Relaxed structures from a DFT study of these cases:
- the reaction Ru(chd)(CO)3 → Ru(chd)(CO)2* + CO (Ru(chd)(CO)3 = tricarbonyl(1,3-cyclohexadiene)ruthenium) at a full inhibitor layer of (dimethylamino)trimethylsilane (bound by SiMe3(NMe2) + H* → SiC3H9* + C2H7N; 0.7 per nm²) on methylated amorphous SiO2 (a model of SiOCH), with 2.8 Si-CH3 and 1.4 OH per nm²
- the reaction O-H* + Ru(chd)(CO)3 → O-Ru(CO)3(chd·H)* (Ru(chd)(CO)3 = tricarbonyl(1,3-cyclohexadiene)ruthenium) at a full inhibitor layer of (dimethylamino)trimethylsilane (bound by SiMe3(NMe2) + H* → SiC3H9* + C2H7N; 0.7 per nm²) on methylated amorphous SiO2 (a model of SiOCH), with 2.8 Si-CH3 and 1.4 OH per nm²
- tricarbonyl(1,3-cyclohexadiene)ruthenium adsorbed on a full inhibitor layer of (dimethylamino)trimethylsilane (bound by SiMe3(NMe2) + H* → SiC3H9* + C2H7N; 0.7 per nm²) on methylated amorphous SiO2 (a model of SiOCH), with 2.8 Si-CH3 and 1.4 OH per nm²

They can include metastable forms and reference structures, such as a clean host or a free molecule. Learned potentials proposed many of the starting structures, and made any amorphous part.

A slab (C16H36O59RuSi30), relaxed in r2SCAN+rVV10 with the first 34 atoms held:
142
Lattice="12.0481 0 0 -0.1842 12.0409 0 0 0 27.5" pbc="T T F"
H 6.495 8.504 6
H 1.397 2.37 6.221
H 5.891 4.253 6.189
H 11.44 11.547 6.235
O 0.269 11.591 6.618
O 0.771 2.226 6.933
O 8.161 3.645 7.092
H 10.633 4.226 7.212
Si 6.606 3.958 7.436
Si 6.571 8.685 7.449
Si 0.771 0.764 7.654
O 7.192 10.182 7.743
H 2.94 4.14 7.884
Si 9.444 3.98 8.027
O 5.941 2.668 8.148
O 7.549 7.546 8.092
O 5.076 8.57 8.086
O 2.237 0.405 8.21
O 6.488 5.182 8.481
O 9.145 0.083 8.704
O 11.695 0.874 8.784
O 9.067 5.368 8.81
O 3.884 10.753 8.875
O 9.703 2.679 8.951
Si 7.654 6.183 8.968
Si 7.948 10.878 9
Si 3.326 0.06 9.347
Si 10.2 1.178 9.301
Si 4.285 9.267 9.312
O 8.806 9.659 9.647
O 2.968 8.441 9.835
O 6.863 11.426 10.101
O 5.329 9.28 10.562
O 2.308 11.819 10.685
Si 3.016 4.298 9.33
O 3.014 5.893 9.468
O 4.473 1.163 9.662
Si 5.367 2.514 9.671
O 4.384 3.745 9.99
O 1.801 3.6 10.149
O 7.308 6.463 10.517
Si 2.851 7.023 10.579
O 6.534 2.624 10.814
O 10.329 1.089 10.903
Si 9.204 9.482 11.211
O 1.41 6.792 11.291
O 11.725 3.27 11.541
O 10.681 10.034 11.471
O 4.137 7.032 11.582
Si 1.296 3.318 11.665
O 9.023 7.968 11.717
Si 7.093 11.464 11.716
Si 10.466 2.337 11.925
O 9.038 3.156 11.866
Si 4.971 8.4 11.917
Si 7.579 2.408 12.04
Si 7.679 7.091 11.953
Si 2.008 0.297 12.133
O 7.937 0.843 12.06
O 8.175 10.346 12.096
O 1.959 1.929 12.21
O 0.328 11.814 12.351
O 6.41 7.963 12.518
O 1.697 4.574 12.643
O 5.867 11.263 12.75
Si 1.169 6.121 12.755
Si 11.427 10.598 12.788
O 3.978 9.246 12.869
O 8.01 5.967 13.038
O 0.239 9.328 13.295
O 2.762 11.636 13.253
O 10.761 1.818 13.41
O 11.714 6.122 13.368
O 7.079 2.749 13.545
H 9.216 3.883 13.739
O 1.945 7.176 13.739
Si 3.357 10.291 13.946
O 10.392 11.237 13.876
Si 1.133 8.474 14.344
Si 5.97 11.24 14.417
Si 10.333 0.701 14.499
O 9.183 4.277 14.621
Si 8.517 5.77 14.576
H 7.066 9.103 14.69
O 8.783 1 14.84
H 8.278 10.375 14.752
O 6.232 0.719 14.939
Si 7.388 1.856 14.917
Si 11.315 6.465 14.948
O 2.243 9.528 14.856
O 9.728 6.804 14.96
O 4.532 10.703 14.953
C 7.268 10.112 15.057
H 6.237 5.502 15.433
O 0.086 7.833 15.401
H 11.48 4.132 15.702
C 7.127 6.053 15.739
H 6.882 7.118 15.75
O 11.258 0.889 15.783
H 4.506 8.043 15.979
H 0.876 5.074 16.137
C 11.834 5.097 16.064
H 7.221 10.095 16.148
H 3.67 5.684 16.431
C 7.249 2.77 16.499
H 6.357 3.396 16.529
H 1.718 11.596 16.552
H 8.119 3.384 16.713
H 11.083 9.949 16.681
H 7.378 5.769 16.761
C 3.831 7.829 16.799
H 1.911 1.24 17.081
H 11.442 5.249 17.073
C 3.364 6.519 17.051
C 1.504 0.249 17.297
Si 11.693 0.29 17.266
H 7.144 2.025 17.291
H 9.665 10.69 17.423
C 10.757 10.639 17.464
H 1.392 9.3 17.552
H 3.925 9.781 17.676
C 3.456 8.807 17.777
H 0.628 7.194 18.023
C 2.593 6.37 18.252
C 2.036 8.821 18.299
H 1.698 11.978 18.273
H 11.433 2.474 18.389
H 11.025 10.195 18.426
H 9.939 1.539 18.479
C 11.028 1.471 18.541
O 7.287 8.629 18.473
H 2.365 5.352 18.552
C 1.538 7.4 18.598
C 6.298 8.057 18.582
Ru 4.615 7.167 18.737
C 5.416 5.462 19.076
H 1.986 9.445 19.193
O 5.873 4.429 19.272
H 11.284 1.156 19.555
H 1.272 7.297 19.652
C 4.176 7.669 20.526
O 3.844 7.992 21.573

A slab (C16H36O59RuSi30), relaxed in r2SCAN+rVV10 with the first 34 atoms held:
142
Lattice="12.0481 0 0 -0.1842 12.0409 0 0 0 27.5" pbc="T T F"
H 6.495 8.504 6
H 1.397 2.37 6.221
H 5.891 4.253 6.189
H 11.44 11.547 6.235
O 0.269 11.591 6.618
O 0.771 2.226 6.933
O 8.161 3.645 7.092
H 10.633 4.226 7.212
Si 6.606 3.958 7.436
Si 6.571 8.685 7.449
Si 0.771 0.764 7.654
O 7.192 10.182 7.743
H 2.94 4.14 7.884
Si 9.444 3.98 8.027
O 5.941 2.668 8.148
O 7.549 7.546 8.092
O 5.076 8.57 8.086
O 2.237 0.405 8.21
O 6.488 5.182 8.481
O 9.145 0.083 8.704
O 11.695 0.874 8.784
O 9.067 5.368 8.81
O 3.884 10.753 8.875
O 9.703 2.679 8.951
Si 7.654 6.183 8.968
Si 7.948 10.878 9
Si 3.326 0.06 9.347
Si 10.2 1.178 9.301
Si 4.285 9.267 9.312
O 8.806 9.659 9.647
O 2.968 8.441 9.835
O 6.863 11.426 10.101
O 5.329 9.28 10.562
O 2.308 11.819 10.685
Si 3.014 4.297 9.33
O 3.01 5.892 9.467
O 4.472 1.164 9.662
Si 5.366 2.515 9.669
O 4.383 3.746 9.989
O 1.802 3.597 10.151
O 7.303 6.468 10.514
Si 2.851 7.023 10.578
O 6.536 2.631 10.805
O 10.325 1.086 10.903
Si 9.203 9.486 11.214
O 1.41 6.793 11.29
O 11.729 3.258 11.543
O 10.677 10.037 11.491
O 4.138 7.03 11.58
Si 1.3 3.313 11.668
O 9.021 7.971 11.717
Si 7.09 11.467 11.716
Si 10.466 2.332 11.926
O 9.039 3.156 11.866
Si 7.679 7.092 11.949
Si 4.973 8.398 11.917
Si 7.576 2.414 12.033
Si 2.007 0.294 12.133
O 7.928 0.849 12.056
O 8.173 10.352 12.098
O 1.971 1.928 12.216
O 0.318 11.834 12.341
O 6.412 7.962 12.519
O 1.692 4.572 12.644
O 5.863 11.264 12.748
Si 1.162 6.119 12.751
Si 11.431 10.613 12.798
O 3.978 9.24 12.871
O 8.014 5.955 13.02
O 0.273 9.359 13.295
O 2.742 11.613 13.259
O 10.755 1.818 13.414
O 11.704 6.123 13.355
O 7.064 2.761 13.533
H 9.223 3.871 13.725
O 1.937 7.169 13.741
O 10.41 11.248 13.903
Si 3.356 10.276 13.955
Si 1.134 8.477 14.346
Si 5.961 11.251 14.415
Si 10.313 0.712 14.512
O 9.182 4.264 14.607
Si 8.514 5.755 14.558
H 7.047 9.116 14.733
H 8.272 10.377 14.734
O 8.752 0.997 14.808
O 6.205 0.734 14.927
Si 7.368 1.864 14.901
Si 11.306 6.471 14.936
O 9.717 6.795 14.95
O 2.267 9.494 14.883
O 4.531 10.7 14.954
C 7.266 10.133 15.064
H 6.225 5.494 15.407
O 0.068 7.841 15.381
H 2.229 0.651 15.738
H 11.408 4.152 15.741
C 7.119 6.041 15.71
H 6.878 7.105 15.715
O 11.159 0.932 15.834
H 1.776 2.322 16.085
H 0.874 5.021 16.056
C 11.832 5.106 16.054
H 2.751 6.418 16.089
H 4.552 8.193 16.24
H 7.237 10.152 16.157
C 1.834 1.315 16.51
C 7.238 2.775 16.488
H 6.346 3.402 16.514
H 8.111 3.386 16.699
H 7.372 5.76 16.732
H 0.429 10.374 16.904
C 3.389 6.493 16.962
C 4.405 7.472 17.038
Si 0.158 0.766 17.1
H 11.516 5.314 17.079
H 2.561 1.331 17.324
H 7.134 2.025 17.275
C -0.071 11.025 17.625
H 10.945 10.678 17.723
H 11.555 2.914 18.14
H 2.336 5.073 18.187
C 3.205 5.726 18.162
H 4.828 4.342 18.342
C 5.085 7.554 18.296
O 3.201 10.911 18.261
H 5.748 8.405 18.427
C 3.036 9.783 18.384
C 11.586 1.871 18.462
O 11.901 7.705 18.457
C 0.995 7.808 18.467
H 6.458 5.944 18.65
Ru 2.904 7.883 18.588
H 0.417 10.881 18.591
H 10.578 1.585 18.773
C 4.426 5.202 18.892
C 5.493 6.297 19.033
H 0.185 1.812 19.341
H 4.129 4.826 19.872
H 5.659 6.54 20.084
C 3.01 7.769 20.485
O 3.145 7.644 21.616

A slab (C16H36O59RuSi30), relaxed in r2SCAN+rVV10 with the first 34 atoms held:
142
Lattice="12.0481 0 0 -0.1842 12.0409 0 0 0 27.5" pbc="T T F"
H 6.495 8.504 6
H 1.397 2.37 6.221
H 5.891 4.253 6.189
H 11.44 11.547 6.235
O 0.269 11.591 6.618
O 0.771 2.226 6.933
O 8.161 3.645 7.092
H 10.633 4.226 7.212
Si 6.606 3.958 7.436
Si 6.571 8.685 7.449
Si 0.771 0.764 7.654
O 7.192 10.182 7.743
H 2.94 4.14 7.884
Si 9.444 3.98 8.027
O 5.941 2.668 8.148
O 7.549 7.546 8.092
O 5.076 8.57 8.086
O 2.237 0.405 8.21
O 6.488 5.182 8.481
O 9.145 0.083 8.704
O 11.695 0.874 8.784
O 9.067 5.368 8.81
O 3.884 10.753 8.875
O 9.703 2.679 8.951
Si 7.654 6.183 8.968
Si 7.948 10.878 9
Si 3.326 0.06 9.347
Si 10.2 1.178 9.301
Si 4.285 9.267 9.312
O 8.806 9.659 9.647
O 2.968 8.441 9.835
O 6.863 11.426 10.101
O 5.329 9.28 10.562
O 2.308 11.819 10.685
Si 3.016 4.298 9.33
O 3.013 5.893 9.468
O 4.473 1.163 9.662
Si 5.367 2.514 9.671
O 4.384 3.745 9.99
O 1.801 3.6 10.149
O 7.308 6.463 10.517
Si 2.851 7.023 10.579
O 6.533 2.625 10.814
O 10.329 1.089 10.902
Si 9.205 9.482 11.211
O 1.411 6.792 11.292
O 11.725 3.269 11.542
O 10.682 10.034 11.472
O 4.138 7.032 11.582
Si 1.297 3.318 11.665
O 9.024 7.968 11.717
Si 7.094 11.464 11.716
Si 10.466 2.336 11.925
O 9.038 3.156 11.866
Si 4.972 8.4 11.917
Si 7.579 2.409 12.04
Si 7.679 7.092 11.953
Si 2.009 0.296 12.133
O 7.936 0.844 12.06
O 8.176 10.347 12.096
O 1.96 1.929 12.211
O 0.329 11.814 12.351
O 6.411 7.963 12.518
O 1.697 4.573 12.643
O 5.868 11.262 12.75
Si 1.17 6.12 12.756
Si 11.428 10.597 12.788
O 3.979 9.246 12.869
O 8.01 5.967 13.038
O 0.242 9.327 13.294
O 2.762 11.635 13.253
O 10.759 1.817 13.41
O 11.715 6.122 13.368
O 7.081 2.75 13.545
H 9.217 3.883 13.737
O 1.946 7.174 13.74
Si 3.359 10.291 13.946
O 10.394 11.235 13.878
Si 1.134 8.473 14.343
Si 5.971 11.241 14.417
Si 10.334 0.699 14.499
O 9.187 4.278 14.619
Si 8.519 5.77 14.576
H 7.057 9.102 14.711
H 8.277 10.367 14.735
O 8.783 0.997 14.839
O 6.231 0.72 14.938
Si 7.389 1.855 14.917
Si 11.315 6.466 14.948
O 2.245 9.526 14.856
O 9.728 6.806 14.959
O 4.533 10.703 14.953
C 7.27 10.114 15.058
H 6.24 5.499 15.437
O 0.086 7.835 15.401
H 11.49 4.132 15.696
C 7.131 6.052 15.741
O 11.257 0.891 15.783
H 6.885 7.116 15.753
H 4.524 8.045 15.976
C 11.833 5.099 16.066
H 0.874 5.083 16.152
H 7.239 10.115 16.15
H 3.716 5.678 16.441
C 7.253 2.769 16.499
H 6.36 3.393 16.532
H 1.716 11.553 16.499
H 8.123 3.385 16.71
H 11.06 9.969 16.727
H 7.385 5.768 16.762
C 3.852 7.828 16.797
H 1.96 1.209 16.984
H 11.427 5.244 17.07
C 3.399 6.513 17.056
C 1.539 0.233 17.237
Si 11.729 0.309 17.261
H 7.152 2.024 17.292
H 1.396 9.276 17.542
H 9.679 10.743 17.507
C 10.771 10.675 17.51
H 3.923 9.784 17.663
C 3.465 8.806 17.77
H 0.657 7.162 18.016
H 1.756 11.979 18.21
H 11.551 2.517 18.349
C 2.629 6.361 18.256
C 2.044 8.806 18.291
C 11.128 1.527 18.534
H 10.04 1.619 18.505
O 7.304 8.66 18.466
H 11.066 10.24 18.469
H 2.412 5.342 18.562
C 1.562 7.381 18.594
C 6.317 8.086 18.581
Ru 4.642 7.184 18.739
C 5.466 5.493 19.086
H 1.987 9.433 19.183
O 5.939 4.466 19.283
H 11.41 1.226 19.545
H 1.291 7.279 19.647
C 4.191 7.691 20.524
O 3.848 8.018 21.566

A slab (C7H28O56Si30), relaxed in r2SCAN+rVV10 with the first 34 atoms held:
121
Lattice="12.0481 0 0 -0.1842 12.0409 0 0 0 27.5" pbc="T T F"
H 6.495 8.504 6
H 1.397 2.37 6.221
H 5.891 4.253 6.189
H 11.44 11.547 6.235
O 0.269 11.591 6.618
O 0.771 2.226 6.933
O 8.161 3.645 7.092
H 10.633 4.226 7.212
Si 6.606 3.958 7.436
Si 6.571 8.685 7.449
Si 0.771 0.764 7.654
O 7.192 10.182 7.743
H 2.94 4.14 7.884
Si 9.444 3.98 8.027
O 5.941 2.668 8.148
O 7.549 7.546 8.092
O 5.076 8.57 8.086
O 2.237 0.405 8.21
O 6.488 5.182 8.481
O 9.145 0.083 8.704
O 11.695 0.874 8.784
O 9.067 5.368 8.81
O 3.884 10.753 8.875
O 9.703 2.679 8.951
Si 7.654 6.183 8.968
Si 7.948 10.878 9
Si 3.326 0.06 9.347
Si 10.2 1.178 9.301
Si 4.285 9.267 9.312
O 8.806 9.659 9.647
O 2.968 8.441 9.835
O 6.863 11.426 10.101
O 5.329 9.28 10.562
O 2.308 11.819 10.685
Si 3.017 4.298 9.33
O 3.013 5.893 9.468
O 4.473 1.164 9.662
Si 5.367 2.514 9.67
O 4.386 3.746 9.99
O 1.804 3.598 10.15
O 7.306 6.461 10.517
Si 2.848 7.024 10.58
O 6.534 2.622 10.814
O 10.326 1.089 10.903
Si 9.203 9.48 11.212
O 1.406 6.793 11.289
O 11.726 3.268 11.535
O 10.682 10.025 11.475
O 4.133 7.033 11.584
Si 1.297 3.317 11.664
O 9.02 7.967 11.718
Si 7.095 11.467 11.715
Si 10.467 2.34 11.922
O 9.038 3.159 11.865
Si 4.968 8.401 11.918
Si 7.58 2.409 12.038
Si 7.675 7.091 11.952
Si 2.004 0.295 12.132
O 7.939 0.845 12.064
O 8.175 10.348 12.097
O 1.961 1.929 12.213
O 0.317 11.827 12.336
O 6.408 7.963 12.516
O 1.687 4.575 12.643
O 5.865 11.271 12.745
Si 1.158 6.121 12.752
Si 11.429 10.604 12.784
O 3.977 9.25 12.868
O 8.005 5.968 13.039
O 0.26 9.351 13.3
O 2.738 11.62 13.26
O 10.762 1.827 13.41
O 11.701 6.125 13.362
O 7.082 2.751 13.544
O 1.933 7.174 13.737
H 9.207 3.889 13.754
O 10.391 11.242 13.871
Si 3.355 10.284 13.955
Si 1.134 8.476 14.348
Si 5.966 11.244 14.411
Si 10.338 0.705 14.494
O 9.163 4.283 14.636
Si 8.503 5.778 14.581
H 7.092 9.117 14.636
O 8.791 1.009 14.849
H 8.279 10.405 14.774
O 6.239 0.721 14.941
Si 7.391 1.859 14.914
Si 11.306 6.474 14.943
O 2.262 9.503 14.878
O 4.529 10.716 14.95
O 9.717 6.809 14.964
C 7.267 10.114 15.042
H 6.228 5.494 15.436
O 0.071 7.845 15.393
H 11.433 4.154 15.75
C 7.104 6.071 15.733
H 6.833 7.129 15.706
O 11.268 0.883 15.78
H 0.878 5.056 16.08
C 11.835 5.116 16.065
H 7.188 10.059 16.131
C 7.249 2.773 16.498
H 6.368 3.415 16.514
H 10.94 9.939 16.645
H 8.129 3.37 16.719
H 1.624 11.434 16.675
H 7.357 5.82 16.763
H 11.503 5.314 17.087
H 1.89 1.079 17.195
Si 11.615 0.253 17.272
H 7.121 2.025 17.284
H 9.518 10.724 17.338
C 1.414 0.115 17.394
C 10.605 10.631 17.422
H 9.855 1.547 18.427
H 11.379 2.438 18.402
H 10.822 10.17 18.388
H 1.539 11.831 18.39
C 10.938 1.446 18.531
H 11.147 1.116 19.551

A slab (C7H28O56Si30), relaxed in r2SCAN+rVV10 with the first 34 atoms held:
121
Lattice="12.0481 0 0 -0.1842 12.0409 0 0 0 27.5" pbc="T T F"
H 6.495 8.504 6
H 1.397 2.37 6.221
H 5.891 4.253 6.189
H 11.44 11.547 6.235
O 0.269 11.591 6.618
O 0.771 2.226 6.933
O 8.161 3.645 7.092
H 10.633 4.226 7.212
Si 6.606 3.958 7.436
Si 6.571 8.685 7.449
Si 0.771 0.764 7.654
O 7.192 10.182 7.743
H 2.94 4.14 7.884
Si 9.444 3.98 8.027
O 5.941 2.668 8.148
O 7.549 7.546 8.092
O 5.076 8.57 8.086
O 2.237 0.405 8.21
O 6.488 5.182 8.481
O 9.145 0.083 8.704
O 11.695 0.874 8.784
O 9.067 5.368 8.81
O 3.884 10.753 8.875
O 9.703 2.679 8.951
Si 7.654 6.183 8.968
Si 7.948 10.878 9
Si 3.326 0.06 9.347
Si 10.2 1.178 9.301
Si 4.285 9.267 9.312
O 8.806 9.659 9.647
O 2.968 8.441 9.835
O 6.863 11.426 10.101
O 5.329 9.28 10.562
O 2.308 11.819 10.685
Si 3.018 4.298 9.33
O 3.013 5.893 9.469
O 4.473 1.164 9.662
Si 5.367 2.514 9.67
O 4.386 3.746 9.99
O 1.805 3.599 10.15
O 7.306 6.461 10.517
Si 2.848 7.024 10.58
O 6.534 2.621 10.814
O 10.326 1.089 10.903
Si 9.203 9.48 11.212
O 1.406 6.793 11.289
O 11.726 3.268 11.534
O 10.682 10.025 11.475
O 4.132 7.034 11.585
Si 1.297 3.317 11.664
O 9.02 7.966 11.718
Si 7.095 11.466 11.715
Si 10.466 2.34 11.922
O 9.038 3.159 11.864
Si 4.968 8.402 11.918
Si 7.581 2.409 12.038
Si 7.675 7.091 11.952
Si 2.004 0.295 12.132
O 7.94 0.844 12.064
O 8.175 10.347 12.096
O 1.961 1.929 12.213
O 0.316 11.827 12.335
O 6.408 7.963 12.516
O 1.687 4.575 12.643
O 5.865 11.27 12.744
Si 1.158 6.122 12.753
Si 11.429 10.605 12.783
O 3.977 9.251 12.868
O 8.005 5.968 13.04
O 0.26 9.352 13.299
O 2.737 11.62 13.26
O 10.761 1.827 13.41
O 11.7 6.126 13.362
O 7.083 2.751 13.544
O 1.932 7.174 13.738
H 9.208 3.889 13.755
O 10.39 11.242 13.869
Si 3.355 10.284 13.955
Si 1.134 8.477 14.348
Si 5.966 11.244 14.41
Si 10.339 0.705 14.494
O 9.163 4.283 14.637
Si 8.503 5.779 14.582
H 7.084 9.113 14.644
H 8.278 10.398 14.762
O 6.241 0.72 14.941
O 8.793 1.01 14.852
Si 7.392 1.859 14.915
Si 11.306 6.475 14.943
O 2.262 9.503 14.879
O 4.529 10.717 14.95
O 9.717 6.809 14.965
C 7.267 10.113 15.041
H 6.223 5.504 15.43
O 0.07 7.847 15.393
C 7.104 6.071 15.735
H 6.842 7.131 15.719
O 11.274 0.88 15.777
H 11.424 4.158 15.758
H 0.879 5.05 16.072
C 11.836 5.118 16.067
H 7.197 10.066 16.131
C 7.244 2.773 16.498
H 6.356 3.404 16.514
H 8.118 3.38 16.718
H 10.883 9.942 16.686
H 1.583 11.382 16.709
H 7.354 5.807 16.763
H 11.515 5.323 17.091
H 1.887 1.024 17.228
Si 11.59 0.257 17.279
H 7.126 2.024 17.285
H 9.457 10.776 17.308
C 1.384 0.074 17.422
C 10.537 10.658 17.435
H 9.851 1.603 18.406
H 11.394 2.46 18.38
H 10.706 10.214 18.419
H 1.488 11.782 18.422
C 10.931 1.48 18.519
H 11.126 1.159 19.545

A slab (C16H36O59RuSi30), relaxed in r2SCAN+rVV10 with the first 34 atoms held:
142
Lattice="12.0481 0 0 -0.1842 12.0409 0 0 0 27.5" pbc="T T F"
H 6.495 8.504 6
H 1.397 2.37 6.221
H 5.891 4.253 6.189
H 11.44 11.547 6.235
O 0.269 11.591 6.618
O 0.771 2.226 6.933
O 8.161 3.645 7.092
H 10.633 4.226 7.212
Si 6.606 3.958 7.436
Si 6.571 8.685 7.449
Si 0.771 0.764 7.654
O 7.192 10.182 7.743
H 2.94 4.14 7.884
Si 9.444 3.98 8.027
O 5.941 2.668 8.148
O 7.549 7.546 8.092
O 5.076 8.57 8.086
O 2.237 0.405 8.21
O 6.488 5.182 8.481
O 9.145 0.083 8.704
O 11.695 0.874 8.784
O 9.067 5.368 8.81
O 3.884 10.753 8.875
O 9.703 2.679 8.951
Si 7.654 6.183 8.968
Si 7.948 10.878 9
Si 3.326 0.06 9.347
Si 10.2 1.178 9.301
Si 4.285 9.267 9.312
O 8.806 9.659 9.647
O 2.968 8.441 9.835
O 6.863 11.426 10.101
O 5.329 9.28 10.562
O 2.308 11.819 10.685
Si 3.015 4.298 9.331
O 3.014 5.893 9.469
O 4.473 1.163 9.662
Si 5.365 2.514 9.667
O 4.384 3.745 9.99
O 1.803 3.597 10.152
O 7.32 6.461 10.52
Si 2.85 7.024 10.581
O 6.541 2.625 10.796
O 10.328 1.089 10.905
Si 9.209 9.489 11.211
O 1.407 6.79 11.289
O 10.679 10.059 11.483
O 11.736 3.256 11.553
O 4.136 7.034 11.584
Si 1.308 3.314 11.672
O 9.034 7.975 11.721
Si 7.086 11.468 11.711
Si 10.467 2.336 11.93
O 9.039 3.156 11.861
Si 4.98 8.396 11.918
Si 7.577 2.416 12.028
Si 7.693 7.091 11.954
Si 2.027 0.295 12.143
O 7.923 0.847 12.069
O 8.17 10.352 12.086
O 1.983 1.929 12.216
O 0.343 11.828 12.376
O 6.421 7.959 12.512
O 1.702 4.577 12.643
O 5.847 11.257 12.731
Si 1.167 6.121 12.756
Si 11.42 10.624 12.804
O 4.003 9.245 12.883
O 8.026 5.969 13.043
O 0.224 9.352 13.318
O 2.79 11.627 13.259
O 10.74 1.834 13.426
O 11.714 6.112 13.376
O 7.054 2.774 13.518
O 1.934 7.191 13.73
H 9.227 3.874 13.773
O 10.374 11.27 13.879
Si 3.372 10.278 13.958
Si 1.121 8.482 14.349
Si 5.984 11.243 14.392
Si 10.29 0.725 14.515
H 8.288 10.354 14.476
Si 8.517 5.771 14.586
O 9.153 4.265 14.653
H 7.059 9.109 14.652
O 8.735 1.033 14.846
O 6.199 0.727 14.892
Si 7.335 1.885 14.894
O 2.253 9.518 14.855
C 7.332 10.126 14.938
Si 11.324 6.462 14.96
O 9.734 6.794 14.971
O 4.559 10.679 14.984
O 0.083 7.835 15.405
H 6.245 5.507 15.473
C 7.128 6.086 15.742
H 6.861 7.144 15.69
O 11.17 0.902 15.833
H 11.445 4.144 15.778
H 7.456 10.16 16.016
H 0.896 5.041 16.094
C 11.853 5.107 16.083
C 4.177 7.628 16.219
H 6.193 3.418 16.407
C 7.098 2.812 16.455
H 7.944 3.439 16.722
O 3.449 6.918 16.708
H 7.395 5.859 16.775
H 11.171 10.083 16.954
H 11.531 5.315 17.106
H 6.937 2.075 17.244
H 9.494 10.573 17.218
H 1.579 0.418 17.342
Si 11.182 0.475 17.44
C 4.201 0.599 17.487
H 7.234 11.513 17.483
O 4.069 1.737 17.623
H 6.707 9.058 17.582
C 2.617 10.127 17.63
C 10.523 10.72 17.559
Ru 4.367 10.794 17.604
O 1.569 9.683 17.815
C 0.849 0.844 18.029
H 8.922 1.308 18.053
H 1.024 1.922 18.064
H 10.13 2.591 18.17
C 6.226 9.772 18.244
C 6.503 11.17 18.21
C 9.947 1.529 18.352
H 10.583 10.36 18.589
H 1.049 0.435 19.022
H 4.821 8.335 19.111
C 5.145 9.367 19.05
H 6.616 0.987 19.279
H 10.02 1.359 19.43
C 6.473 11.96 19.505
C 4.458 10.48 19.681
H 7.413 11.798 20.045
H 3.52 10.242 20.176
C 5.274 11.549 20.374
H 4.815 0.368 20.572
H 5.605 11.177 21.351

A slab (C15H36O58RuSi30), relaxed in r2SCAN+rVV10 with the first 34 atoms held:
140
Lattice="12.0481 0 0 -0.1842 12.0409 0 0 0 27.5" pbc="T T F"
H 6.495 8.504 6
H 1.397 2.37 6.221
H 5.891 4.253 6.189
H 11.44 11.547 6.235
O 0.269 11.591 6.618
O 0.771 2.226 6.933
O 8.161 3.645 7.092
H 10.633 4.226 7.212
Si 6.606 3.958 7.436
Si 6.571 8.685 7.449
Si 0.771 0.764 7.654
O 7.192 10.182 7.743
H 2.94 4.14 7.884
Si 9.444 3.98 8.027
O 5.941 2.668 8.148
O 7.549 7.546 8.092
O 5.076 8.57 8.086
O 2.237 0.405 8.21
O 6.488 5.182 8.481
O 9.145 0.083 8.704
O 11.695 0.874 8.784
O 9.067 5.368 8.81
O 3.884 10.753 8.875
O 9.703 2.679 8.951
Si 7.654 6.183 8.968
Si 7.948 10.878 9
Si 3.326 0.06 9.347
Si 10.2 1.178 9.301
Si 4.285 9.267 9.312
O 8.806 9.659 9.647
O 2.968 8.441 9.835
O 6.863 11.426 10.101
O 5.329 9.28 10.562
O 2.308 11.819 10.685
Si 3.015 4.298 9.331
O 3.012 5.893 9.469
O 4.472 1.163 9.661
Si 5.364 2.514 9.665
O 4.384 3.746 9.989
O 1.804 3.596 10.153
O 7.319 6.462 10.519
Si 2.847 7.023 10.58
O 6.543 2.623 10.79
O 10.326 1.089 10.906
Si 9.21 9.492 11.212
O 1.404 6.79 11.286
O 11.736 3.253 11.549
O 10.678 10.061 11.493
O 4.135 7.033 11.583
Si 1.307 3.313 11.672
O 9.034 7.976 11.719
Si 7.085 11.469 11.711
Si 10.464 2.339 11.929
O 9.037 3.159 11.854
Si 4.981 8.394 11.916
Si 7.576 2.418 12.023
Si 7.695 7.091 11.952
Si 2.027 0.293 12.144
O 7.92 0.848 12.074
O 8.168 10.352 12.086
O 1.984 1.928 12.217
O 0.342 11.831 12.381
O 6.421 7.957 12.512
O 1.694 4.578 12.642
O 5.844 11.253 12.727
Si 1.157 6.123 12.753
Si 11.414 10.633 12.815
O 4.008 9.241 12.887
O 8.031 5.969 13.04
O 0.214 9.364 13.342
O 2.79 11.621 13.259
O 10.732 1.848 13.431
O 11.702 6.115 13.37
O 7.045 2.784 13.507
O 1.924 7.191 13.727
H 9.215 3.878 13.816
O 10.364 11.289 13.881
Si 3.372 10.273 13.96
Si 1.118 8.48 14.358
Si 5.984 11.248 14.386
Si 10.28 0.742 14.523
H 8.303 10.408 14.496
Si 8.495 5.789 14.593
H 7.107 9.13 14.619
O 9.108 4.274 14.69
O 6.191 0.734 14.875
O 8.728 1.063 14.858
Si 7.317 1.902 14.889
O 2.262 9.506 14.858
C 7.345 10.148 14.935
Si 11.314 6.46 14.956
O 9.725 6.798 14.974
O 4.566 10.67 14.984
H 6.193 5.593 15.418
O 0.08 7.825 15.409
C 7.087 6.139 15.72
H 6.857 7.206 15.676
O 11.161 0.909 15.843
H 11.424 4.134 15.751
H 7.45 10.162 16.017
H 0.88 5.018 16.074
C 11.837 5.091 16.066
H 6.134 3.456 16.333
C 7.031 2.843 16.433
H 7.868 3.468 16.728
H 7.315 5.89 16.757
H 11.516 5.289 17.092
H 11.117 10.147 17.13
H 6.827 2.119 17.223
H 9.431 10.656 17.281
C 4.129 0.714 17.408
H 7.195 11.592 17.449
H 1.522 0.455 17.495
Si 11.119 0.563 17.469
O 3.966 1.852 17.507
H 6.637 9.144 17.594
C 2.581 10.217 17.584
Ru 4.32 10.916 17.563
C 10.442 10.819 17.664
O 1.54 9.76 17.777
H 8.848 1.42 18.008
H 10.047 2.717 18.034
C 0.765 0.943 18.108
H 0.959 2.018 18.076
C 6.158 9.879 18.233
C 6.45 11.275 18.174
C 9.87 1.67 18.294
H 10.445 10.521 18.716
C 5.066 9.504 19.039
H 0.902 0.603 19.137
H 4.724 8.479 19.107
H 6.594 1.106 19.223
H 9.94 1.58 19.381
C 6.615 0.041 19.461
C 4.391 10.638 19.646
H 7.367 11.91 20.006
H 3.447 10.423 20.139
C 5.222 11.703 20.329
H 4.776 0.535 20.513
H 5.543 11.338 21.313
